Relaxed structures: Zr3MoRu2

In Zr3MoRu2, every Zr atom was replaced by Ti, Mn or Nb. Each began in the structure of Zr3MoRu2, and the atoms and the lattice relaxed within its symmetry.

Zr3MoRu2 (P4/mmm), relaxed in TM (VASP):
{"group": "P4/mmm", "cell": {"a": 3.264, "c": 9.907}, "sites": [["Mo", "1d", 0.5, 0.5, 0.5], ["Ru", "2h", 0.5, 0.5, 0.162], ["Zr", "1a", 0, 0, 0], ["Zr", "2g", 0, 0, 0.3293]]}

Ti3MoRu2 (P4/mmm), relaxed in TM (VASP):
{"group": "P4/mmm", "cell": {"a": 3.08, "c": 9.362}, "sites": [["Mo", "1d", 0.5, 0.5, 0.5], ["Ru", "2h", 0.5, 0.5, 0.1627], ["Ti", "1a", 0, 0, 0], ["Ti", "2g", 0, 0, 0.3275]]}

Mn3MoRu2 (P4/mmm), spin-polarized, relaxed in PBEsol (our DFT code) (doubtful):
{"group": "P4/mmm", "cell": {"a": 2.987, "c": 8.7}, "sites": [["Mn", "1a", 0, 0, 0], ["Mn", "2g", 0, 0, 0.3364], ["Mo", "1d", 0.5, 0.5, 0.5], ["Ru", "2h", 0.5, 0.5, 0.1648]]}

Mn3MoRu2 (P4/mmm), spin-polarized, relaxed in TM (VASP) (doubtful):
{"group": "P4/mmm", "cell": {"a": 3.025, "c": 8.719}, "sites": [["Mn", "1a", 0, 0, 0], ["Mn", "2g", 0, 0, 0.3337], ["Mo", "1d", 0.5, 0.5, 0.5], ["Ru", "2h", 0.5, 0.5, 0.1647]]}

Ti3MoRu2 (P4/mmm), held on the lattice of Zr3MoRu2, relaxed in r2SCAN (our DFT code):
{"group": "P4/mmm", "cell": {"a": 3.272, "c": 9.936}, "sites": [["Mo", "1d", 0.5, 0.5, 0.5], ["Ru", "2h", 0.5, 0.5, 0.161], ["Ti", "1a", 0, 0, 0], ["Ti", "2g", 0, 0, 0.326]]}

Ti3MoRu2 (P4/mmm), held on the lattice of Zr3MoRu2, relaxed in PBEsol (our DFT code):
{"group": "P4/mmm", "cell": {"a": 3.245, "c": 9.835}, "sites": [["Mo", "1d", 0.5, 0.5, 0.5], ["Ru", "2h", 0.5, 0.5, 0.1615], ["Ti", "1a", 0, 0, 0], ["Ti", "2g", 0, 0, 0.3267]]}

Ti3MoRu2 (P4/mmm), held on the lattice of Zr3MoRu2, relaxed in TM (VASP):
{"group": "P4/mmm", "cell": {"a": 3.264, "c": 9.906}, "sites": [["Mo", "1d", 0.5, 0.5, 0.5], ["Ru", "2h", 0.5, 0.5, 0.1612], ["Ti", "1a", 0, 0, 0], ["Ti", "2g", 0, 0, 0.3259]]}

Ti3MoRu2 (P4/mmm), held on the lattice of Zr3MoRu2, relaxed in HSE06 (our DFT code):
{"group": "P4/mmm", "cell": {"a": 3.256, "c": 9.893}, "sites": [["Mo", "1d", 0.5, 0.5, 0.5], ["Ru", "2h", 0.5, 0.5, 0.1602], ["Ti", "1a", 0, 0, 0], ["Ti", "2g", 0, 0, 0.3252]]}
